Relaxed structures: Fm-3m TiN(100) on Fm-3m YN(100)

5 cells of TiN(100) on 4 of YN(100), with [031] along [011]; the film is strained by +3.3% and +3.3% in the plane and −1.1% along its normal. The learned potential PET-MAD placed the film on the substrate, for up to three pairs of terminations. DFT then relaxed up to 6 Å on each side of the interface, with the rest of the substrate held and the rest of the film rigid, and the same atoms of each slab alone.

The strained slab of Fm-3m TiN(100) alone (30 N and 30 Ti atoms), relaxed in r2SCAN+rVV10:
60
Lattice="6.9108 0 0 0 6.9108 0 0 0 24" pbc="T T F"
N 3.437 0.014 6.762
N 6.202 1.396 6.762
N 2.055 2.779 6.762
N 4.82 4.161 6.762
N 0.673 5.543 6.762
Ti 1.364 0.704 6.911
Ti 4.128 2.087 6.911
Ti 6.893 3.469 6.911
Ti 2.746 4.851 6.911
Ti 5.511 6.233 6.911
Ti 3.437 0.014 8.897
N 1.364 0.705 8.858
Ti 6.202 1.397 8.897
N 4.128 2.087 8.858
Ti 2.055 2.779 8.897
N 6.893 3.469 8.858
Ti 4.82 4.161 8.897
N 2.746 4.851 8.858
Ti 0.673 5.543 8.897
N 5.511 6.234 8.858
Ti 1.364 0.706 10.945
Ti 4.128 2.088 10.945
Ti 6.893 3.47 10.945
Ti 2.746 4.852 10.945
Ti 5.51 6.234 10.945
N 3.437 0.014 10.98
N 6.202 1.397 10.98
N 2.055 2.779 10.98
N 4.819 4.161 10.98
N 0.673 5.543 10.98
N 1.366 0.706 13.032
N 4.13 2.088 13.032
N 6.895 3.47 13.032
N 2.748 4.853 13.032
N 5.513 6.235 13.032
Ti 3.436 0.015 13.055
Ti 6.2 1.397 13.055
Ti 2.054 2.779 13.055
Ti 4.818 4.161 13.055
Ti 0.671 5.543 13.055
N 3.439 0.014 15.137
Ti 1.365 0.704 15.117
N 6.203 1.396 15.137
Ti 4.129 2.086 15.117
N 2.057 2.778 15.137
Ti 6.893 3.469 15.117
N 4.821 4.16 15.137
Ti 2.747 4.851 15.117
N 0.674 5.543 15.137
Ti 5.511 6.233 15.117
Ti 3.439 0.013 17.087
Ti 6.204 1.395 17.087
Ti 2.057 2.777 17.087
Ti 4.822 4.159 17.087
Ti 0.675 5.541 17.087
N 1.368 0.706 17.239
N 4.132 2.088 17.239
N 6.896 3.471 17.239
N 2.75 4.853 17.239
N 5.514 6.235 17.239
